Ta6V2Au (Immm)

This crystal was derived from Ta8Pd (I4/mmm; itself a constructed crystal) by replacing 25% of the Ta by V in an ordered pattern, then replacing Pd by Au.

Our DFT code relaxed the cell in r2SCAN, with our DFT code's soft PAW datasets, plane waves to 500 eV, Gaussian smearing of 0.1 eV. A copy was also relaxed with the hybrid HSE06 (our DFT code), PBEsol (our DFT code) and the machine-learned potential PET-OMAD-S.

Computing times, on virtual CPUs of a shared AMD EPYC server
Method | k-points | One run
r2SCAN (our DFT code) | 10×10×10 | 2.6 min on 1 CPU
r2SCAN (VASP) | 10×10×10 | not given
PBEsol (our DFT code) | 10×10×10 | 1.7 min on 1 CPU
r2SCAN+SOC (our DFT code) | 10×10×10 | 95 s on 6 CPUs
HSE06 (our DFT code) | 10×10×10 | 72 s on 16 CPUs
HSE12s (our DFT code) | 10×10×10 | 1.7 min on 16 CPUs
PET-OMAD-S | n/a | under 1 s on 1 CPU
One run is the wall time to compute the 9-atom cell from scratch, at fixed geometry with those k-points, plus any analysis of its bands, orbitals and charges, which differs between methods.

HSE06 tends to make a metal's bands too wide and its moments too large, so a GGA is often nearer to measurement. The density of states is a broadened average over interpolated bands, and can be 20% or more from the value at the Fermi level itself. The k-mesh alone can make changes of about 3% in the density of states, so its trend here is hardly resolved.

Property | Method and value
Formation energy (eV/atom) | r2SCAN gives −0.019, HSE06 gives −0.046, PBEsol gives −0.013, PET-OMAD-S gives −0.002
Volume per atom (Å³) | r2SCAN gives 16.94, HSE06 gives 16.93, PBEsol gives 16.60, PET-OMAD-S gives 16.62
Bulk modulus (GPa) | PBEsol gives 209, PET-OMAD-S gives 191
Density of states at E_F (states/eV per atom) | r2SCAN gives 0.85, HSE06 gives 0.69, PBEsol gives 0.88
Shear modulus (GPa) | PBEsol gives 68, PET-OMAD-S gives 47
Debye temperature from elasticity (K) | PBEsol gives 277, PET-OMAD-S gives 231

It has no band gap in r2SCAN, and the states at the Fermi level are mainly Ta d and V d. It has none in HSE06 or HSE12s either.

At 0 K, PBEsol finds no imaginary vibration at the zone centre.

{"space_group": "Immm (No. 71)", "abc_angstrom": [3.371, 9.456, 9.569], "angles": [90, 90, 90], "sites": [["Au", "2a", 0, 0, 0], ["Ta", "8l", 0, 0.3273, 0.3344], ["Ta", "4i", 0, 0, 0.3404], ["V", "4g", 0, 0.3331, 0]]}